Relaxed surfaces of MoAl2 (Fddd)

Miller indices refer to the conventional cell with roughly a = 8.3 Å, b = 4.8 Å, c = 8.9 Å. A slab's termination, or an adsorbate's site, needn't be the most stable one. Unless it was free, the lattice is the bulk crystal's, which may come from another functional.

A (111) slab (16 Al and 8 Mo atoms), relaxed in r2SCAN:
24
Lattice="4.8122 0 0 1.2574 4.9491 0 0 0 29.5431" pbc="T T F"
Al 1.362 2.958 7.447
Al 2.104 0.301 8.003
Mo 3.731 2.505 8.558
Mo 4.514 0.007 9.275
Al 1.303 2.135 9.912
Al 3.362 4.281 10.541
Al 3.606 1.649 11.194
Al 5.691 3.792 11.913
Mo 1.155 1.027 12.394
Mo 3.311 3.408 13.239
Al 3.568 0.647 13.748
Al 0.874 2.768 14.443
Al 1.097 0.122 15.1
Al 3.216 2.243 15.795
Mo 4.73 4.431 16.304
Mo 0.816 1.863 17.149
Al 2.35 4.046 17.63
Al 3.177 1.241 18.349
Al 4.678 3.558 19.002
Al 0.668 0.755 19.631
Mo 2.27 2.882 20.269
Mo 3.052 0.385 20.985
Al 4.679 2.589 21.54
Al 1.866 4.881 22.096

A (001) slab (12 Al and 6 Mo atoms), relaxed in r2SCAN with the first 6 atoms held:
18
Lattice="4.8122 0 0 2.2973 4.2284 0 0 0 25.7669" pbc="T T F"
Al 1.195 0.711 11.765
Mo 3.555 2.114 11.765
Al 5.914 3.518 11.765
Mo 2.406 0 14.002
Al 4.766 1.403 14.002
Al 2.344 2.825 14.002
Al 2.422 1.376 7.221
Al 4.688 2.853 7.221
Mo 0 0 7.424
Mo 1.149 2.114 9.459
Al 3.579 0.728 9.555
Al 3.53 3.501 9.555
Al 2.382 1.386 16.212
Al 4.728 2.842 16.212
Mo 0 0 16.308
Mo 1.149 2.114 18.343
Al 3.539 0.739 18.546
Al 3.57 3.49 18.546

A (311) slab (20 Al and 10 Mo atoms), relaxed in r2SCAN with the first 12 atoms held:
30
Lattice="5.1063 0 0 1.5514 7.6763 0 0 0 24.472" pbc="T T F"
Al 2.736 0.654 10.213
Mo 1.551 3.22 10.203
Al 5.473 5.785 10.194
Mo 4.105 2.105 11.946
Al 2.92 4.67 11.936
Al 1.735 7.217 11.956
Al 1.551 1.74 12.516
Al 5.473 4.286 12.536
Mo 4.288 6.851 12.526
Al 4.105 0.626 14.259
Al 2.92 3.172 14.278
Mo 1.735 5.737 14.268
Al 3.436 7.649 7.298
Al 3.314 2.165 7.533
Al 4.61 5.055 7.572
Al 1.991 4.611 7.744
Mo 0.743 2.417 7.889
Mo 6.016 7.283 8.026
Mo 2.915 6.199 9.483
Al 4.087 3.586 9.725
Al 5.248 1.031 9.923
Al 1.593 0.249 14.549
Al 4.305 5.37 14.747
Mo 5.477 2.758 14.988
Mo 2.377 1.673 16.446
Mo 2.543 6.54 16.583
Al 1.295 4.346 16.728
Al 3.782 3.901 16.9
Al 5.078 6.792 16.938
Al 4.956 1.308 17.174

A (011) slab (20 Al and 10 Mo atoms), relaxed in r2SCAN with the first 6 atoms held:
30
Lattice="5.1063 0 0 0 8.2719 0 0 0 23.2025" pbc="T T F"
Mo 2.736 0 11.601
Al 0.183 0.678 11.601
Al 2.736 2.746 11.601
Al 0.183 3.458 11.601
Al 2.736 5.526 11.601
Mo 0.183 6.204 11.601
Al 2.422 0.863 7.192
Al 4.975 5.341 7.192
Al 4.857 2.383 7.253
Al 2.304 3.82 7.253
Mo 2.459 6.464 7.305
Mo 5.013 8.012 7.305
Mo 1.354 2.221 9.379
Mo 3.907 3.983 9.379
Al 3.909 6.758 9.438
Al 1.356 7.718 9.438
Al 3.885 1.227 9.469
Al 1.332 4.977 9.469
Al 1.587 1.227 13.733
Al 4.14 4.977 13.733
Mo 4.118 2.221 13.824
Mo 1.565 3.983 13.824
Al 1.564 6.758 13.764
Al 4.117 7.718 13.764
Al 0.616 2.383 15.95
Al 3.169 3.82 15.95
Mo 3.013 6.464 15.898
Mo 0.46 8.012 15.898
Al 3.051 0.863 16.01
Al 0.497 5.341 16.01
